Relaxed structures from a DFT study of a free-standing (110) film of 8 cation layers cut from polar orthorhombic (Pca21) Hf0.5Zr0.5O2; polar axis c, Hf and Zr in alternate planes, with 3 × (O replaced by NH) on each face per 37 Å² cell

They can include metastable forms, forms that only their symmetry keeps from distorting, and reference structures, such as a clean host or a free molecule. Many lattices were held, and may come from another functional. Learned potentials proposed many of the starting structures, and made any amorphous part.

A film (6 H, 8 Hf, 6 N, 26 O and 8 Zr atoms), relaxed in r2SCAN+rVV10:
54
Lattice="5.0607 0 0 0 7.2744 0 0 0 31" pbc="T T F"
H 1.875 1.179 6.984
H 2.765 7.078 7.071
N 2.101 0.386 7.57
H 4.498 1.641 8.378
O 4.912 5.273 8.976
O 2.321 5.273 9.081
N 0.08 1.683 9.181
Hf 1.127 6.94 9.274
Zr 1.037 3.643 9.406
O 2.785 3.143 10.279
Hf 3.61 5.32 10.66
N 2.455 7.224 10.864
Zr 3.799 1.496 10.988
O 4.974 6.862 11.095
O 0.25 3.948 11.187
O 2.926 4.745 12.52
O 0.048 1.73 12.571
Zr 1.299 0.01 12.739
O 2.552 1.928 12.786
Hf 1.256 3.562 12.992
O 0.521 5.499 13.434
O 3.093 7.029 13.891
Hf 3.805 1.683 14.449
Zr 3.787 5.235 14.508
O 5.05 3.356 14.656
O 0.533 0.599 14.76
O 2.519 3.554 14.786
O 3.063 1.19 16.239
O 5.049 5.51 16.212
O 2.52 5.708 16.341
Hf 1.275 0.107 16.548
Zr 1.257 3.828 16.491
O 0.561 2.035 17.106
O 3.053 3.564 17.56
Hf 3.786 5.502 18.005
O 0.022 7.136 18.212
Zr 3.829 1.779 18.259
O 2.578 0.058 18.43
O 0.397 4.319 18.478
O 2.783 5.112 19.809
O 2.443 2.202 19.903
Zr 1.266 0.295 20.011
N 4.983 1.842 20.135
Hf 1.079 3.744 20.338
O 0.257 5.921 20.718
Zr 3.569 5.421 21.59
Hf 3.656 2.127 21.726
N 2.613 0.108 21.815
O 4.852 3.793 21.918
O 2.38 3.793 22.022
H 1.974 0.147 22.621
N 4.626 1.408 23.432
H 0.228 1.991 23.933
H 4.403 0.613 24.016

A film (6 H, 8 Hf, 6 N, 26 O and 8 Zr atoms), relaxed in r2SCAN+rVV10:
54
Lattice="5.0607 0 0 0 7.2744 0 0 0 31.8" pbc="T T F"
H 1.543 3.19 7.01
H 2.887 2.657 7.774
N 1.978 3.083 7.918
H 4.164 5.216 8.815
N 4.928 5.258 9.486
Zr 1.228 3.584 9.794
O 0.234 1.624 10.057
O 2.29 5.423 10.145
Hf 0.958 6.976 10.236
O 2.904 3.097 10.85
Hf 3.779 5.111 11.453
O 2.391 0.258 11.647
Zr 3.953 1.608 11.76
O 0.266 3.759 11.864
N 4.934 6.829 11.869
O 2.895 4.789 13.261
O 0.086 1.738 13.409
Zr 1.298 0.03 13.53
O 2.612 1.999 13.538
Hf 1.247 3.577 13.72
O 0.514 5.494 14.188
O 3.092 7.049 14.655
Hf 3.805 1.709 15.225
Zr 3.789 5.253 15.281
O 5.052 3.373 15.42
O 0.532 0.582 15.529
O 2.521 3.581 15.552
O 3.053 1.206 17.012
O 5.045 5.519 16.983
O 2.519 5.723 17.115
Zr 1.257 3.839 17.25
Hf 1.275 0.118 17.326
O 0.55 2.047 17.865
O 3.047 3.575 18.333
Hf 3.785 5.51 18.78
Zr 3.827 1.792 19.032
O 0.019 7.148 18.985
O 2.576 0.071 19.205
O 0.393 4.328 19.249
O 2.78 5.124 20.583
O 2.44 2.215 20.676
Zr 1.264 0.307 20.785
N 4.981 1.853 20.907
Hf 1.077 3.756 21.108
O 0.253 5.933 21.49
Zr 3.565 5.432 22.365
Hf 3.653 2.139 22.498
N 2.61 0.12 22.589
O 4.849 3.804 22.689
O 2.377 3.805 22.796
H 1.971 0.16 23.395
N 4.623 1.421 24.205
H 0.225 2.004 24.705
H 4.399 0.627 24.79

A film (6 H, 8 Hf, 6 N, 26 O and 8 Zr atoms), relaxed in r2SCAN+rVV10:
54
Lattice="5.0607 0 0 0 7.2744 0 0 0 31.8" pbc="T T F"
H 1.865 1.167 7.016
H 2.755 7.066 7.104
N 2.092 0.374 7.603
H 4.489 1.629 8.411
O 4.902 5.262 9.009
O 2.312 5.262 9.116
N 0.071 1.672 9.214
Hf 1.117 6.928 9.307
Zr 1.028 3.632 9.439
O 2.775 3.132 10.313
Hf 3.6 5.309 10.695
N 2.445 7.213 10.898
Zr 3.79 1.485 11.02
O 4.965 6.85 11.128
O 0.241 3.938 11.22
O 0.04 1.718 12.601
O 2.915 4.737 12.556
O 2.543 1.918 12.819
Zr 1.29 7.271 12.773
Hf 1.248 3.555 13.024
O 0.508 5.489 13.468
O 3.074 7.018 13.938
Hf 3.798 1.672 14.478
Zr 3.78 5.226 14.555
O 5.043 3.342 14.688
O 0.515 0.583 14.793
O 2.508 3.547 14.822
O 3.054 1.209 16.275
O 5.043 5.483 16.254
O 2.514 5.693 16.384
Zr 1.251 3.811 16.522
Hf 1.267 0.082 16.579
O 0.552 2.017 17.146
O 3.036 3.571 17.613
Hf 3.769 5.489 18.084
Zr 3.819 1.763 18.274
O 0.072 7.068 18.265
O 2.608 0.054 18.397
O 0.355 4.274 18.544
N 2.396 2.238 19.936
O 2.789 5.303 19.94
Zr 1.412 0.187 20.044
O 4.912 1.539 20.157
Hf 1.238 3.956 20.352
O 0.363 5.968 20.947
Hf 3.478 2.091 21.571
O 2.752 0.168 21.743
O 4.813 3.643 21.665
Zr 3.752 5.483 22.007
N 2.388 3.811 22.319
H 1.624 3.85 22.992
N 4.517 6.015 23.869
H 0.384 6.409 23.99
H 4.083 5.966 24.784

A film (6 H, 8 Hf, 6 N, 26 O and 8 Zr atoms), relaxed in r2SCAN+rVV10:
54
Lattice="5.0607 0 0 0 7.2744 0 0 0 32.5" pbc="T T F"
H 1.528 3.031 7.018
H 2.916 2.664 7.799
N 1.976 3.023 7.926
H 4.158 5.214 8.799
N 4.918 5.247 9.474
Zr 1.219 3.57 9.788
O 0.217 1.613 10.047
O 2.282 5.41 10.124
Hf 0.95 6.965 10.221
O 2.892 3.09 10.847
Hf 3.766 5.105 11.44
O 2.386 0.241 11.633
Zr 3.944 1.596 11.746
O 0.254 3.752 11.851
N 4.929 6.817 11.856
O 2.881 4.787 13.248
O 0.08 1.726 13.392
Zr 1.289 0.014 13.518
O 2.604 1.988 13.524
Hf 1.239 3.57 13.704
O 0.501 5.484 14.177
O 3.077 7.039 14.655
Hf 3.799 1.699 15.204
Zr 3.783 5.243 15.281
O 5.045 3.36 15.405
O 0.517 0.567 15.514
O 2.511 3.574 15.538
O 3.047 1.226 16.999
O 5.041 5.494 16.975
O 2.515 5.709 17.107
Zr 1.253 3.824 17.231
Hf 1.269 0.094 17.308
O 0.545 2.03 17.855
O 3.033 3.584 18.333
Hf 3.77 5.498 18.809
Zr 3.819 1.778 18.994
O 0.072 7.082 18.988
O 2.61 0.067 19.122
O 0.353 4.282 19.264
N 2.399 2.251 20.658
O 2.788 5.312 20.661
Zr 1.412 0.201 20.766
O 4.916 1.557 20.879
Hf 1.236 3.964 21.073
O 0.36 5.977 21.658
Hf 3.48 2.103 22.293
O 4.814 3.656 22.393
O 2.745 0.18 22.463
Zr 3.752 5.496 22.723
N 2.388 3.823 23.04
H 1.627 3.858 23.715
N 4.526 6.07 24.57
H 0.412 6.418 24.681
H 4.087 6.086 25.482

A film (6 H, 8 Hf, 6 N, 26 O and 8 Zr atoms), relaxed in r2SCAN+rVV10:
54
Lattice="5.0607 0 0 0 7.2744 0 0 0 32.3" pbc="T T F"
H 2.239 3.392 7.016
H 1.114 2.214 7.16
N 1.603 2.942 7.665
H 4.226 5.279 8.545
N 4.911 5.299 9.294
Zr 1.195 3.589 9.601
O 0.254 1.606 9.845
O 2.306 5.384 9.811
Hf 0.985 6.967 10.015
O 2.896 3.101 10.671
Hf 3.747 5.153 11.208
O 2.471 0.142 11.412
Zr 3.958 1.602 11.526
O 0.251 3.778 11.625
N 4.99 6.812 11.661
O 2.896 4.781 13.034
O 0.094 1.732 13.165
Zr 1.306 0.006 13.312
O 2.609 1.964 13.294
Hf 1.254 3.568 13.478
O 0.525 5.474 13.978
O 3.104 7.03 14.438
Hf 3.811 1.691 14.98
Zr 3.796 5.229 15.061
O 5.059 3.35 15.184
O 0.539 0.568 15.291
O 2.524 3.554 15.312
O 3.067 1.213 16.777
O 5.055 5.487 16.756
O 2.528 5.695 16.883
Zr 1.266 3.814 17.008
Hf 1.285 0.084 17.087
O 0.564 2.019 17.636
O 3.049 3.574 18.107
Hf 3.785 5.488 18.586
Zr 3.835 1.769 18.772
O 0.088 7.07 18.768
O 2.624 0.056 18.899
O 0.367 4.272 19.043
N 2.413 2.241 20.434
O 2.802 5.303 20.439
Zr 1.428 0.189 20.545
O 4.932 1.546 20.657
Hf 1.251 3.954 20.85
O 0.377 5.97 21.446
Hf 3.495 2.094 22.069
O 2.769 0.171 22.242
O 4.829 3.645 22.168
Zr 3.765 5.483 22.508
N 2.403 3.812 22.819
H 1.639 3.853 23.49
N 4.528 6.016 24.37
H 0.387 6.423 24.496
H 4.095 5.952 25.284

A film (6 H, 8 Hf, 6 N, 26 O and 8 Zr atoms), relaxed in r2SCAN+rVV10:
54
Lattice="5.0607 0 0 0 7.2744 0 0 0 31.6" pbc="T T F"
H 1.543 3.112 7.006
H 2.911 2.664 7.783
N 1.984 3.056 7.916
H 4.163 5.223 8.798
N 4.927 5.26 9.471
Zr 1.227 3.585 9.781
O 0.228 1.625 10.043
O 2.291 5.424 10.121
Hf 0.957 6.978 10.218
O 2.9 3.102 10.84
Hf 3.774 5.116 11.437
O 2.392 0.254 11.629
Zr 3.951 1.609 11.742
O 0.263 3.764 11.847
N 4.935 6.83 11.852
O 2.89 4.798 13.246
O 0.084 1.739 13.39
Zr 1.295 0.028 13.513
O 2.608 1.999 13.519
Hf 1.245 3.581 13.702
O 0.509 5.495 14.175
O 3.081 7.05 14.652
Hf 3.802 1.712 15.202
Zr 3.787 5.253 15.277
O 5.053 3.371 15.403
O 0.519 0.576 15.509
O 2.522 3.581 15.532
O 3.042 1.236 16.996
O 5.054 5.503 16.977
O 2.532 5.716 17.098
Zr 1.261 3.826 17.232
Hf 1.271 0.1 17.299
O 0.556 2.036 17.854
O 3.051 3.591 18.326
Hf 3.801 5.494 18.795
Zr 3.797 1.782 18.992
O 0.035 7.13 18.966
O 2.598 0.039 19.123
O 0.4 4.286 19.247
Zr 1.373 0.26 20.729
N 2.478 2.204 20.692
O 2.824 5.246 20.671
O 4.984 1.719 20.861
Hf 1.227 3.85 21.085
O 0.318 5.903 21.46
O 2.49 0.119 22.436
Hf 3.589 2.036 22.392
O 4.859 3.684 22.509
Zr 3.723 5.592 22.512
N 2.462 3.832 23.047
N 4.632 0.249 23.665
H 1.666 3.843 23.681
H 0.58 0.246 23.819
H 4.219 0.355 24.594
